Relaxed point defects in HfNF (R-3m)

Each is one defect in a periodic cell, named by the atoms that it adds and removes. Nearby atoms may have rearranged, and its site needn't be the most stable one. Unless it was free, the lattice is the bulk crystal's, which may come from another functional.

One interstitial N atom (F22Hf22N23, charge +2, atomic moments summing to 0.7 μB), loosely relaxed in r2SCAN:
67
Lattice="7.2452 -6.2745 0 -7.2452 -2.0915 6.0772 -1.8113 -7.3202 -6.0772" pbc="T T T"
Hf -1.886 -9.381 -4.406
Hf 1.998 -9.343 -4.291
Hf -0.062 -6.384 -4.299
Hf 3.697 -12.546 -4.19
N 0.169 -10.235 -3.998
N 3.689 -10.492 -3.804
N -1.834 -7.379 -3.812
N -0.154 -12.542 -2.502
N -1.87 -9.56 -2.285
N 5.501 -9.303 -2.264
N -5.565 -9.267 -2.165
N 1.891 -9.352 -2.13
N -0.043 -6.389 -2.12
N -3.607 -6.283 -2.068
N 3.529 -6.233 -2.15
Hf -0.013 -10.447 -1.905
Hf -0.014 -4.233 -1.858
Hf 1.698 -13.48 -1.811
Hf -3.733 -10.385 -1.848
Hf 1.802 -7.301 -1.79
Hf 3.719 -10.386 -1.736
Hf -1.842 -7.479 -1.724
Hf -1.801 -13.537 -1.564
F 1.417 -11.56 -0.732
F -5.542 -11.437 -0.669
F 0.043 -14.137 -0.48
F -1.451 -11.662 -0.53
F -3.545 -8.721 -0.512
F -0.275 -8.606 -0.504
F 3.834 -8.444 -0.474
F -1.585 -4.769 -0.451
F 1.554 -5.132 -0.441
F 0.122 -2.65 -0.358
F -7.502 -10.175 0.345
F -2.318 -6.983 0.326
F -3.531 -10.877 0.448
F 5.75 -7.178 0.391
F -3.793 -4.507 0.426
F 1.825 -7.457 0.465
F -5.114 -7.175 0.477
F 3.717 -4.093 0.526
F -2.003 -13.738 0.575
F 0.027 -10.546 0.861
N -0.295 -6.564 1.194
F 0.008 -4.275 1.468
Hf -2.03 -5.028 1.637
Hf 2.044 -4.911 1.578
Hf -1.821 -11.506 1.743
Hf 0.052 -8.684 1.732
Hf -3.65 -8.242 1.713
Hf 3.482 -8.227 1.762
Hf -5.452 -5.336 1.759
N -5.418 -9.381 2.068
N -1.895 -9.334 2.082
N -7.283 -6.426 2.127
N 3.672 -6.159 2.094
N -2.042 -2.992 2.061
N 1.894 -9.516 2.153
N -3.596 -6.218 2.275
N -0.064 -6.509 2.374
N -5.468 -5.304 3.847
N -1.717 -5.125 3.836
N 0.035 -8.466 3.941
Hf -1.876 -9.347 4.275
Hf -3.56 -6.216 4.289
Hf -5.413 -3.219 4.285
F -1.868 -7.249 5.247

One interstitial N atom (F22Hf22N23, charge -2, atomic moments summing to 0.8 μB), loosely relaxed in r2SCAN:
67
Lattice="7.2452 -6.2745 0 -7.2452 -2.0915 6.0772 -1.8113 -7.3202 -6.0772" pbc="T T T"
F 0.15 -8.693 -5.623
Hf 3.63 -12.58 -4.344
Hf -1.777 -9.508 -4.339
Hf 1.728 -9.289 -4.256
N 3.396 -10.503 -3.968
N -1.794 -7.433 -4.034
N 1.878 -13.583 -3.786
N -0.008 -10.523 -3.839
N 3.624 -8.368 -3.043
N 0.011 -6.361 -2.304
N -1.894 -9.454 -2.17
N -3.438 -6.207 -2.242
N 0.008 -12.664 -2.135
N 1.494 -9.285 -2.14
N 5.501 -9.612 -1.953
N -5.391 -9.397 -2.046
Hf 1.946 -7.301 -1.957
Hf -1.748 -7.341 -1.886
Hf -3.648 -10.541 -1.797
Hf 3.479 -10.277 -1.821
Hf -0.099 -10.519 -1.732
Hf -5.271 -7.234 -1.718
Hf 0.043 -4.337 -1.713
F 1.897 -11.442 -0.992
F 1.796 -5.382 -0.858
F -1.844 -11.618 -0.657
F -0.147 -1.764 -0.459
F -5.085 -11.676 -0.426
F -7.508 -8.573 -0.432
F 3.397 -8.616 -0.391
F -0.262 -8.267 -0.424
F -3.699 -7.971 -0.397
F -1.394 -5.552 -0.402
F 0.264 -10.555 0.422
F -3.389 -10.2 0.382
F 5.092 -7.143 0.422
F -5.85 -7.003 0.396
F -3.539 -4.57 0.392
F 0.258 -3.976 0.427
F 3.45 -4.465 0.498
F 1.848 -7.21 0.657
F -1.796 -13.446 0.859
F -1.893 -7.382 0.994
Hf 0.101 -8.305 1.729
Hf -7.285 -8.214 1.709
Hf -1.971 -5.313 1.713
Hf -3.476 -8.547 1.816
Hf 3.648 -8.281 1.794
N -5.498 -9.214 1.949
Hf -5.495 -5.209 1.884
Hf 1.86 -5.247 1.85
Hf -1.943 -11.524 1.953
N -1.853 -3.148 2.043
N -1.491 -9.54 2.138
N -0.005 -6.159 2.131
N 1.896 -9.371 2.169
N -3.804 -6.34 2.236
N -7.253 -6.19 2.299
N 0.008 -8.301 3.836
N -1.876 -5.239 3.78
N -3.394 -8.32 3.964
N -5.448 -5.118 4.032
Hf -0.046 -6.256 4.222
Hf -1.727 -9.537 4.252
Hf -3.625 -6.244 4.339
Hf -5.467 -3.042 4.337
F -1.641 -7.029 5.574

One interstitial Hf atom (F22Hf23N22, charge +4), relaxed in r2SCAN:
67
Lattice="7.2452 -6.2745 0 -7.2452 -2.0915 6.0772 -1.8113 -7.3202 -6.0772" pbc="T T T"
F 2.094 -10.861 -5.796
F -0.623 -8.416 -5.734
Hf 3.725 -12.575 -4.205
Hf 2.034 -9.404 -4.143
Hf -1.91 -9.263 -4.142
N 0.042 -10.464 -4.013
N 1.743 -7.385 -3.909
N 3.73 -10.54 -3.82
N -1.722 -7.261 -3.728
N -5.323 -9.349 -2.282
N 5.363 -9.325 -2.231
N -0.014 -12.558 -2.112
N 1.855 -9.467 -2.085
N -1.755 -9.435 -2.089
N -3.565 -6.317 -2.063
N 0.094 -6.204 -2.139
Hf -0.19 -4.179 -1.9
Hf -3.592 -10.444 -1.76
Hf 1.813 -7.353 -1.751
Hf 0.028 -10.499 -1.682
Hf 3.679 -10.505 -1.684
Hf -5.375 -7.317 -1.738
Hf -1.712 -7.305 -1.647
F -7.135 -8.428 -0.653
F 0.02 -8.29 -0.581
F -1.747 -5.081 -0.609
F -1.839 -11.6 -0.538
F 1.832 -11.545 -0.492
F -3.62 -8.492 -0.535
F 3.681 -8.187 -0.528
F -5.809 -10.947 -0.353
F 2.482 -5.131 -0.297
F -0.244 -2.678 -0.267
Hf 1.831 -3.108 0.009
F 0.415 -4.694 0.345
F -1.822 -13.822 0.54
F -0.019 -10.411 0.518
F -3.653 -10.601 0.642
F -5.443 -7.381 0.625
F -1.833 -7.2 0.563
F 1.753 -7.23 0.626
F -3.573 -4.117 0.577
F 5.592 -7.245 0.722
Hf -1.835 -11.443 1.713
Hf -3.702 -8.372 1.679
Hf 3.712 -8.341 1.7
Hf -5.437 -5.186 1.708
Hf -0.041 -8.361 1.752
Hf -7.224 -8.329 1.786
Hf -1.83 -5.24 1.786
Hf 1.772 -5.443 1.917
N -1.847 -9.359 2.096
N 1.844 -9.382 2.115
N -3.664 -6.252 2.13
N -7.263 -6.214 2.116
N 3.671 -6.21 2.179
N -1.744 -3.165 2.175
N -0.078 -6.325 2.277
N -3.69 -8.425 3.77
N -0.027 -8.412 3.918
N -1.849 -5.205 3.923
N -5.449 -5.198 4.033
Hf -1.884 -9.379 4.232
Hf -3.497 -6.421 4.179
Hf -5.368 -2.898 4.161
Hf -0.054 -6.286 4.39
F -1.956 -7.395 5.402

One interstitial Hf atom (F22Hf23N22, charge +3, atomic moments summing to 0.8 μB), loosely relaxed in r2SCAN:
67
Lattice="7.2452 -6.2745 0 -7.2452 -2.0915 6.0772 -1.8113 -7.3202 -6.0772" pbc="T T T"
F -0.498 -8.392 -5.662
F 2.051 -11.024 -5.646
Hf 3.721 -12.59 -4.204
Hf -1.854 -9.298 -4.155
Hf 2.045 -9.423 -4.121
N 0.093 -10.468 -3.952
N 1.75 -7.379 -3.92
N 3.75 -10.551 -3.825
N -1.725 -7.281 -3.724
N -5.329 -9.358 -2.263
N 5.336 -9.31 -2.228
N -0.024 -12.566 -2.089
N -1.75 -9.45 -2.076
N 1.894 -9.433 -2.068
N -3.573 -6.328 -2.064
N 0.085 -6.206 -2.133
Hf -0.202 -4.16 -1.93
Hf -3.589 -10.442 -1.769
Hf 1.827 -7.32 -1.762
Hf 0.054 -10.485 -1.706
Hf 3.682 -10.516 -1.691
Hf -5.388 -7.325 -1.735
Hf -1.715 -7.321 -1.654
F -7.122 -8.435 -0.642
F 0.03 -8.314 -0.593
F -1.755 -5.085 -0.619
F -1.848 -11.62 -0.512
F 1.836 -11.528 -0.509
F -3.605 -8.481 -0.53
F 3.684 -8.086 -0.492
F -5.732 -11.08 -0.415
F 2.34 -5.185 -0.38
F -0.206 -2.547 -0.415
Hf 1.825 -3.128 0.01
F 0.324 -4.586 0.435
F -1.844 -13.878 0.516
F -0.008 -10.421 0.533
F -3.564 -4.068 0.54
F -3.653 -10.59 0.643
F -5.437 -7.361 0.617
F -1.803 -7.197 0.554
F 1.717 -7.241 0.663
F 5.623 -7.232 0.724
Hf -1.843 -11.432 1.715
Hf -3.695 -8.358 1.68
Hf 3.713 -8.345 1.71
Hf -5.461 -5.194 1.729
Hf -7.238 -8.359 1.785
Hf -0.023 -8.351 1.759
Hf -1.821 -5.233 1.791
Hf 1.774 -5.424 1.937
N 1.859 -9.384 2.111
N -1.837 -9.346 2.092
N -7.302 -6.244 2.092
N -3.657 -6.231 2.101
N 3.663 -6.219 2.181
N -1.734 -3.159 2.164
N -0.082 -6.316 2.284
N -3.685 -8.398 3.753
N -0.015 -8.409 3.919
N -1.865 -5.196 3.934
N -5.497 -5.209 3.973
Hf -1.883 -9.362 4.23
Hf -3.555 -6.38 4.181
Hf -5.372 -2.932 4.162
Hf -0.066 -6.284 4.389
F -1.974 -7.396 5.376

F in place of one N atom (F23Hf22N21, charge +2), loosely relaxed in r2SCAN:
66
Lattice="7.2452 -6.2745 0 -7.2452 -2.0915 6.0772 -1.8113 -7.3202 -6.0772" pbc="T T T"
F -0.219 -8.296 -5.311
Hf 3.494 -12.487 -4.398
Hf -1.804 -9.564 -4.363
Hf 1.771 -9.369 -4.305
N 3.532 -10.437 -3.957
F -1.808 -7.266 -3.96
N 0.035 -10.499 -3.893
N -3.51 -6.306 -2.298
N -0.106 -6.297 -2.306
N -0.021 -12.579 -2.171
N -5.403 -9.403 -2.175
N 5.396 -9.449 -2.236
N -1.792 -9.32 -2.243
N 3.624 -6.314 -2.172
N 1.822 -9.365 -2.127
Hf 0.016 -10.458 -1.766
Hf 3.615 -10.478 -1.81
Hf -3.61 -10.416 -1.774
Hf 5.442 -7.357 -1.796
Hf -5.393 -7.31 -1.812
Hf 1.756 -7.285 -1.793
Hf -0.021 -4.186 -1.839
Hf -1.8 -7.297 -1.567
F 1.915 -11.592 -0.728
F 1.673 -5.29 -0.678
F -1.757 -11.488 -0.574
F -7.228 -8.403 -0.571
F -3.666 -8.302 -0.597
F -0.003 -8.271 -0.578
F -1.766 -5.198 -0.553
F -0.06 -2.178 -0.605
F 3.841 -8.317 -0.47
F -5.602 -11.408 -0.442
F -3.595 -10.423 0.548
F 0.157 -10.42 0.505
F -1.849 -7.325 0.537
F 3.59 -4.279 0.501
F -5.472 -7.297 0.626
F 1.847 -7.337 0.606
F -3.667 -4.205 0.592
F -1.819 -13.678 0.688
F 0.041 -4.177 0.695
F 5.631 -7.227 0.795
Hf -1.846 -11.505 1.736
Hf -7.132 -8.264 1.667
Hf -3.6 -8.383 1.784
Hf 0.048 -8.392 1.795
Hf 3.632 -8.372 1.753
Hf 1.771 -5.265 1.794
Hf -5.395 -5.2 1.77
Hf -1.843 -5.238 1.81
N -5.429 -9.375 2.149
N -7.228 -6.215 2.135
N -1.772 -9.428 2.15
N 1.853 -9.401 2.206
N -3.611 -6.306 2.173
N -0.051 -6.307 2.193
N 3.604 -6.252 2.167
N -1.808 -3.17 2.171
N 0.02 -8.396 3.916
N -5.423 -5.235 3.892
N -1.854 -5.201 3.968
Hf -3.639 -6.305 4.302
Hf -0.023 -6.299 4.302
Hf -5.401 -3.137 4.306
F -1.779 -7.36 5.475

N in place of one Hf atom (F22Hf21N23, charge +1), loosely relaxed in r2SCAN:
66
Lattice="7.2452 -6.2745 0 -7.2452 -2.0915 6.0772 -1.8113 -7.3202 -6.0772" pbc="T T T"
F 0.139 -8.588 -5.446
Hf -1.773 -9.412 -4.555
Hf 3.625 -12.6 -4.252
Hf 1.792 -9.482 -4.303
N -1.813 -7.304 -4.315
N 3.65 -10.55 -3.874
N -0.141 -10.357 -3.623
N 1.898 -9.469 -2.279
N 0.07 -6.464 -2.282
N 0.149 -12.614 -2.07
N 5.444 -9.411 -2.094
N -3.711 -6.284 -2.135
N -1.868 -8.56 -1.874
Hf 1.895 -7.42 -1.831
Hf -3.811 -10.597 -1.673
Hf 3.671 -10.5 -1.73
Hf -5.381 -7.486 -1.741
Hf -0.049 -4.393 -1.723
Hf 0.245 -10.566 -1.582
N -1.776 -7.466 -1.635
F -1.792 -10.985 -1.414
F 1.808 -5.393 -0.806
F -5.426 -11.507 -0.668
F 0.001 -1.778 -0.587
F -7.304 -8.559 -0.541
F 3.281 -8.488 -0.516
F 1.966 -11.178 -0.436
F 0.234 -8.727 -0.397
F -3.925 -8.644 -0.413
F -1.565 -5.106 -0.39
F -1.774 -13.033 0.256
F 0.415 -3.916 0.425
F -0.205 -10.964 0.495
F -3.369 -10.809 0.463
F 5.226 -7.591 0.459
F -5.614 -7.142 0.463
F 3.339 -4.09 0.635
F -1.807 -7.292 0.844
F 1.733 -7.191 0.769
F -3.391 -4.119 0.752
Hf -7.203 -8.465 1.708
Hf 3.623 -8.405 1.727
Hf -0.006 -8.217 1.732
Hf -3.516 -8.379 1.77
Hf -5.573 -5.317 1.813
Hf -1.889 -5.235 1.829
Hf -1.809 -11.56 1.857
Hf 1.842 -5.171 1.895
N -5.305 -9.465 2.096
N 1.7 -9.471 2.105
N -1.736 -9.469 2.15
N -3.751 -6.314 2.198
N 3.652 -6.319 2.182
N 0.006 -6.058 2.201
N -7.315 -6.452 2.267
N -1.619 -3.088 2.335
N -0.031 -8.226 3.828
N -3.711 -2.194 3.81
N -3.538 -8.43 3.902
N -5.556 -5.251 3.931
N -1.935 -5.326 3.943
Hf -5.529 -3.151 4.212
Hf -1.741 -9.382 4.285
Hf -3.739 -6.342 4.306
Hf -0.013 -6.219 4.31
F -1.836 -7.342 5.672

Hf in place of one F atom (F21Hf23N22, charge +1), loosely relaxed in r2SCAN:
66
Lattice="7.2452 -6.2745 0 -7.2452 -2.0915 6.0772 -1.8113 -7.3202 -6.0772" pbc="T T T"
Hf 3.599 -12.344 -4.363
Hf 1.726 -9.289 -4.351
Hf -1.866 -9.354 -4.326
N -0.07 -10.478 -4.074
N -1.879 -7.26 -4.09
N 3.543 -10.266 -3.954
N 1.917 -13.521 -3.884
N 1.672 -7.233 -3.84
N 1.693 -9.318 -2.257
N 0.031 -12.543 -2.204
N -1.781 -9.338 -2.193
N -0.12 -6.167 -2.173
N -3.622 -6.064 -2.225
N 5.42 -9.369 -2.087
N -5.42 -9.325 -2.149
Hf -1.897 -7.179 -1.988
N 3.538 -6.309 -1.981
Hf -3.649 -10.475 -1.866
Hf 0.021 -10.483 -1.934
Hf 3.515 -10.303 -1.777
Hf -5.385 -7.24 -1.777
Hf 0.058 -4.09 -1.752
Hf 1.654 -7.263 -1.731
F -3.577 -8.183 -0.755
F -5.34 -11.517 -0.614
F 1.753 -11.351 -0.579
F -1.854 -11.355 -0.546
F -7.243 -8.139 -0.502
F 1.622 -5.088 -0.471
F 3.356 -8.697 -0.384
F 0.125 -8.242 -0.432
F 0.127 -2.315 -0.399
Hf -1.805 -9.222 0.006
F -3.206 -4.7 0.233
F -0.675 -4.618 0.15
F -1.806 -6.976 0.284
F 5.318 -7.452 0.408
F -7.131 -10.348 0.476
F 3.668 -4.238 0.532
F -3.723 -10.181 0.558
F -5.312 -7.246 0.609
F -1.856 -13.41 0.66
F -0.052 -10.356 0.668
F 1.934 -7.189 0.662
Hf -7.289 -8.257 1.716
Hf 3.687 -8.273 1.747
Hf -5.357 -5.259 1.777
Hf -1.796 -5.286 1.782
Hf 1.878 -5.275 1.75
Hf -1.795 -11.481 1.875
Hf 0.192 -8.362 1.884
Hf -3.758 -8.317 1.981
N 1.995 -9.472 2.105
N -1.828 -3.15 2.119
N -1.818 -9.255 2.182
N 0.05 -6.288 2.2
N -7.19 -6.199 2.171
N -3.583 -6.29 2.273
N -1.749 -5.252 3.924
N -5.36 -5.211 3.91
N 0.141 -8.435 4.004
Hf -1.778 -9.344 4.29
Hf 0.063 -6.298 4.305
Hf -5.305 -3.154 4.315
Hf -3.571 -6.24 4.375
F -1.69 -7.334 5.473

Hf in place of one F atom (F21Hf23N22, charge +3, atomic moments summing to 1.6 μB), loosely relaxed in r2SCAN:
66
Lattice="7.2452 -6.2745 0 -7.2452 -2.0915 6.0772 -1.8113 -7.3202 -6.0772" pbc="T T T"
Hf 3.552 -12.484 -4.356
Hf -1.884 -9.381 -4.361
Hf 1.738 -9.362 -4.311
N -0.055 -10.428 -4.053
N -1.835 -7.315 -4.008
N 3.512 -10.367 -3.89
N 1.791 -7.32 -3.83
N -0.107 -12.565 -2.339
N -3.702 -6.231 -2.241
N 0.001 -6.236 -2.242
N -1.876 -9.387 -2.145
N 1.701 -9.378 -2.137
N -5.441 -9.314 -2.113
N 3.644 -6.329 -2.058
Hf 0.022 -10.558 -1.958
N 5.442 -9.509 -2.022
Hf 1.697 -13.519 -1.85
Hf -3.756 -10.499 -1.939
Hf -1.847 -7.149 -1.941
Hf 3.504 -10.431 -1.722
Hf 5.469 -7.371 -1.714
Hf 1.789 -7.294 -1.736
Hf 0.093 -4.208 -1.744
F 1.623 -11.632 -0.675
F -5.377 -11.531 -0.622
F 1.747 -5.342 -0.556
F -0.061 -14.315 -0.54
F 3.563 -8.477 -0.534
F 0.149 -2.143 -0.494
F -1.642 -11.503 -0.376
F -1.815 -5.576 -0.43
F -0.541 -7.811 -0.207
F -3.007 -7.81 -0.111
Hf -1.77 -9.471 0.011
F -3.732 -10.142 0.346
F 0.226 -10.031 0.327
F -7.085 -10.257 0.493
F 5.417 -7.324 0.485
F -3.706 -4.409 0.478
F 3.636 -4.212 0.525
F 1.731 -7.491 0.586
F -5.292 -7.417 0.615
F -0.074 -4.273 0.564
F -1.908 -13.536 0.768
Hf -7.221 -8.339 1.704
Hf 3.59 -8.318 1.725
Hf -1.792 -5.223 1.732
Hf 1.727 -5.244 1.658
Hf -5.301 -5.294 1.806
Hf -3.719 -8.359 1.941
Hf 0.182 -8.422 1.923
Hf -1.811 -11.682 1.968
N -0.069 -6.377 2.143
N 3.559 -6.253 2.09
N -1.889 -3.127 2.064
N -1.779 -9.451 2.153
N 1.943 -9.509 2.242
N -3.504 -6.325 2.223
N -7.16 -6.219 2.15
N -5.338 -5.318 3.939
N -1.74 -5.206 3.9
N 0.085 -8.461 3.991
Hf -0.002 -6.335 4.272
Hf -3.506 -6.289 4.363
Hf -5.354 -3.234 4.371
F -1.725 -7.282 5.444

Hf in place of one F atom (F21Hf23N22, charge +5), relaxed in r2SCAN:
66
Lattice="7.2452 -6.2745 0 -7.2452 -2.0915 6.0772 -1.8113 -7.3202 -6.0772" pbc="T T T"
F 0.086 -8.287 -5.509
Hf 3.521 -12.506 -4.375
Hf -1.849 -9.363 -4.404
Hf 1.734 -9.403 -4.319
N -0.078 -10.463 -3.994
N -1.847 -7.317 -3.978
N 3.539 -10.386 -3.909
N 1.799 -7.346 -3.846
N -0.098 -12.599 -2.283
N -3.726 -6.233 -2.254
N 1.73 -9.412 -2.161
N -5.446 -9.348 -2.167
N 0.012 -6.256 -2.226
N 5.459 -9.517 -2.055
N -1.845 -9.394 -2.058
N 3.681 -6.322 -2.114
Hf 0.08 -10.607 -1.953
Hf -3.783 -10.524 -1.956
Hf -1.853 -7.1 -1.939
Hf 1.703 -13.559 -1.837
Hf 3.526 -10.455 -1.712
Hf 5.443 -7.405 -1.677
Hf 1.828 -7.317 -1.744
Hf 0.128 -4.212 -1.731
F 1.638 -11.613 -0.632
F -5.352 -11.486 -0.608
F 3.586 -8.412 -0.6
F -7.291 -8.232 -0.581
F 1.821 -5.366 -0.571
F -1.902 -5.492 -0.471
F 0.102 -2.184 -0.491
F -1.646 -11.406 -0.247
F -3.001 -7.756 -0.092
F -0.649 -7.707 -0.082
Hf -1.778 -9.384 -0.001
F -3.713 -10.004 0.209
F 0.2 -9.881 0.183
F 5.425 -7.313 0.482
F -3.717 -4.27 0.525
F -0.045 -4.347 0.539
F 1.706 -7.529 0.558
F -5.309 -7.446 0.577
F 3.605 -4.163 0.557
F -1.839 -13.555 0.722
Hf -7.211 -8.362 1.703
Hf 3.587 -8.346 1.702
Hf 1.721 -5.272 1.665
Hf -1.765 -5.222 1.727
Hf -5.293 -5.275 1.813
Hf 0.203 -8.397 1.946
Hf -3.768 -8.323 1.924
Hf -1.794 -11.744 1.976
N -1.787 -9.494 2.056
N 3.541 -6.279 2.082
N -1.83 -3.113 2.074
N -0.051 -6.374 2.188
N -3.507 -6.299 2.213
N -7.13 -6.248 2.158
N 1.907 -9.497 2.26
N -1.735 -5.21 3.902
N 0.014 -8.484 3.986
N -5.323 -5.295 3.956
Hf -0.016 -6.365 4.315
Hf -3.509 -6.29 4.374
Hf -5.368 -3.214 4.39
F -1.758 -7.255 5.481

Hf in place of one F atom (F21Hf23N22, charge +2, atomic moments summing to 0.8 μB), loosely relaxed in r2SCAN:
66
Lattice="7.2452 -6.2745 0 -7.2452 -2.0915 6.0772 -1.8113 -7.3202 -6.0772" pbc="T T T"
Hf 3.602 -12.338 -4.354
Hf -1.861 -9.352 -4.343
Hf 1.729 -9.285 -4.348
N -0.061 -10.475 -4.074
N -1.877 -7.269 -4.098
N 3.55 -10.256 -3.95
N 1.913 -13.525 -3.894
N 1.68 -7.225 -3.836
N 1.685 -9.325 -2.253
N 0.031 -12.555 -2.209
N -5.414 -9.341 -2.158
N -1.78 -9.349 -2.181
N -0.119 -6.168 -2.169
N -3.629 -6.067 -2.219
N 5.42 -9.347 -2.087
Hf 0.029 -10.508 -1.956
Hf -1.898 -7.172 -1.998
N 3.537 -6.321 -1.987
Hf -3.665 -10.5 -1.902
Hf 3.514 -10.302 -1.773
Hf -5.385 -7.247 -1.78
Hf 0.059 -4.09 -1.756
Hf 1.649 -7.271 -1.727
F -3.57 -8.2 -0.745
F -5.323 -11.51 -0.607
F 1.739 -11.356 -0.582
F -1.861 -11.333 -0.55
F -7.245 -8.145 -0.5
F 1.631 -5.095 -0.471
F 3.35 -8.69 -0.38
F 0.091 -8.254 -0.421
F 0.136 -2.307 -0.398
Hf -1.812 -9.216 0.006
F -0.674 -4.617 0.142
F -3.223 -4.697 0.241
F -1.822 -6.99 0.3
F 5.324 -7.455 0.402
F -7.124 -10.35 0.479
F 3.676 -4.235 0.53
F -3.705 -10.16 0.555
F -5.31 -7.246 0.61
F -1.856 -13.401 0.659
F -0.067 -10.337 0.654
F 1.912 -7.204 0.661
Hf -7.289 -8.252 1.718
Hf 3.688 -8.271 1.739
Hf 1.88 -5.28 1.74
Hf -5.353 -5.257 1.777
Hf -1.796 -5.3 1.773
Hf -1.792 -11.47 1.876
Hf 0.209 -8.356 1.906
Hf -3.762 -8.306 1.996
N 1.984 -9.46 2.114
N -1.822 -3.151 2.109
N -1.811 -9.233 2.183
N 0.055 -6.296 2.2
N -7.191 -6.187 2.17
N -3.588 -6.291 2.276
N -1.753 -5.253 3.917
N -5.352 -5.212 3.916
N 0.145 -8.438 3.992
Hf -1.778 -9.336 4.315
Hf 0.061 -6.294 4.309
Hf -5.297 -3.163 4.33
Hf -3.57 -6.241 4.381
F -1.684 -7.334 5.474

Hf in place of one F atom (F21Hf23N22, charge +4, atomic moments summing to 0.8 μB), relaxed in r2SCAN:
66
Lattice="7.2452 -6.2745 0 -7.2452 -2.0915 6.0772 -1.8113 -7.3202 -6.0772" pbc="T T T"
Hf 3.528 -12.481 -4.371
Hf -1.896 -9.373 -4.372
Hf 1.721 -9.382 -4.309
N -0.091 -10.415 -4.021
N -1.838 -7.31 -3.994
N 3.516 -10.366 -3.899
N 1.818 -7.334 -3.849
N -0.117 -12.562 -2.315
N -3.719 -6.215 -2.256
N 0.009 -6.262 -2.242
N -1.94 -9.378 -2.123
N 1.696 -9.38 -2.143
N -5.467 -9.314 -2.133
N 3.693 -6.339 -2.095
Hf -3.801 -10.499 -1.96
N 5.444 -9.532 -2.04
Hf 0.02 -10.557 -1.932
Hf -1.868 -7.123 -1.95
Hf 1.689 -13.521 -1.84
Hf 1.822 -7.3 -1.751
Hf 3.495 -10.435 -1.717
Hf 5.474 -7.4 -1.693
Hf 0.115 -4.231 -1.732
F 1.609 -11.625 -0.655
F -5.371 -11.51 -0.624
F 3.577 -8.46 -0.562
F 1.782 -5.367 -0.567
F -7.306 -8.087 -0.546
F -1.824 -5.542 -0.455
F 0.117 -2.15 -0.502
F -1.616 -11.455 -0.274
F -2.996 -7.77 -0.137
F -0.59 -7.767 -0.142
Hf -1.74 -9.422 -0.017
F -3.692 -10.082 0.23
F 0.255 -9.958 0.334
F -7.113 -10.294 0.516
F 5.415 -7.324 0.49
F -3.716 -4.384 0.485
F 3.603 -4.181 0.547
F 1.724 -7.521 0.575
F -5.283 -7.426 0.597
F -0.055 -4.288 0.561
F -1.892 -13.546 0.763
Hf -7.205 -8.358 1.697
Hf 3.579 -8.315 1.709
Hf -1.781 -5.233 1.725
Hf 1.719 -5.234 1.67
Hf -5.293 -5.298 1.805
Hf -3.709 -8.361 1.909
Hf 0.224 -8.418 1.945
Hf -1.795 -11.73 1.989
N -1.747 -9.51 2.096
N 3.542 -6.253 2.091
N -1.893 -3.138 2.062
N -0.056 -6.378 2.164
N -3.497 -6.33 2.22
N -7.141 -6.247 2.161
N 1.951 -9.514 2.267
N -5.33 -5.323 3.947
N -1.738 -5.204 3.903
N 0.055 -8.463 3.987
Hf -0.009 -6.338 4.292
Hf -3.501 -6.301 4.365
Hf -5.362 -3.24 4.387
F -1.744 -7.272 5.467

Hf in place of one N atom (F22Hf23N21, charge +1), loosely relaxed in r2SCAN:
66
Lattice="7.2452 -6.2745 0 -7.2452 -2.0915 6.0772 -1.8113 -7.3202 -6.0772" pbc="T T T"
Hf -1.804 -7.331 -5.872
F 0.084 -8.47 -5.542
Hf 3.399 -12.406 -4.263
Hf 1.815 -9.406 -4.269
Hf -1.808 -9.691 -4.232
N 0.064 -10.512 -3.857
N 3.622 -10.374 -3.882
N 1.871 -7.365 -3.857
N -5.433 -9.392 -2.164
N 5.442 -9.41 -2.189
N -1.807 -9.335 -2.203
N -3.544 -6.298 -2.223
N -0.062 -6.304 -2.214
N 0.016 -12.561 -2.135
N 1.804 -9.425 -2.134
Hf 3.641 -10.444 -1.756
Hf 5.355 -7.353 -1.808
Hf -5.401 -7.312 -1.777
Hf -0.014 -4.195 -1.782
Hf 0.015 -10.457 -1.745
Hf -3.64 -10.445 -1.749
Hf 1.798 -7.339 -1.73
Hf -1.806 -7.321 -1.641
F -1.814 -11.412 -0.656
F 3.601 -8.397 -0.661
F 1.88 -11.566 -0.61
F -5.388 -11.516 -0.647
F -3.654 -8.359 -0.594
F 1.717 -5.265 -0.597
F -1.799 -5.172 -0.593
F -7.214 -8.39 -0.456
F 0.008 -8.333 -0.548
F -0.021 -2.117 -0.483
F -1.798 -13.478 0.517
F 5.332 -7.373 0.523
F -1.858 -7.286 0.529
F 0.037 -10.47 0.571
F -3.62 -10.448 0.579
F -5.4 -7.319 0.627
F 1.861 -7.342 0.607
F -3.631 -4.171 0.59
F -0.008 -4.212 0.641
F 3.577 -4.186 0.558
Hf -1.81 -11.465 1.76
Hf -3.626 -8.358 1.79
Hf 0.021 -8.377 1.848
Hf 3.607 -8.373 1.778
Hf -7.007 -8.226 1.831
Hf 1.798 -5.259 1.789
Hf -5.423 -5.207 1.766
Hf -1.838 -5.235 1.786
N -1.819 -9.382 2.151
N 1.823 -9.421 2.178
N -3.619 -6.268 2.176
N -0.013 -6.305 2.15
N 3.569 -6.298 2.207
N -7.241 -6.189 2.192
N -1.884 -3.172 2.211
N -3.646 -8.336 3.934
N -5.442 -5.249 3.915
N -1.826 -5.229 3.911
N 0.005 -8.376 4.005
Hf -3.644 -6.258 4.298
Hf -0.009 -6.185 4.264
Hf -5.355 -3.183 4.288
F -1.803 -7.31 5.593
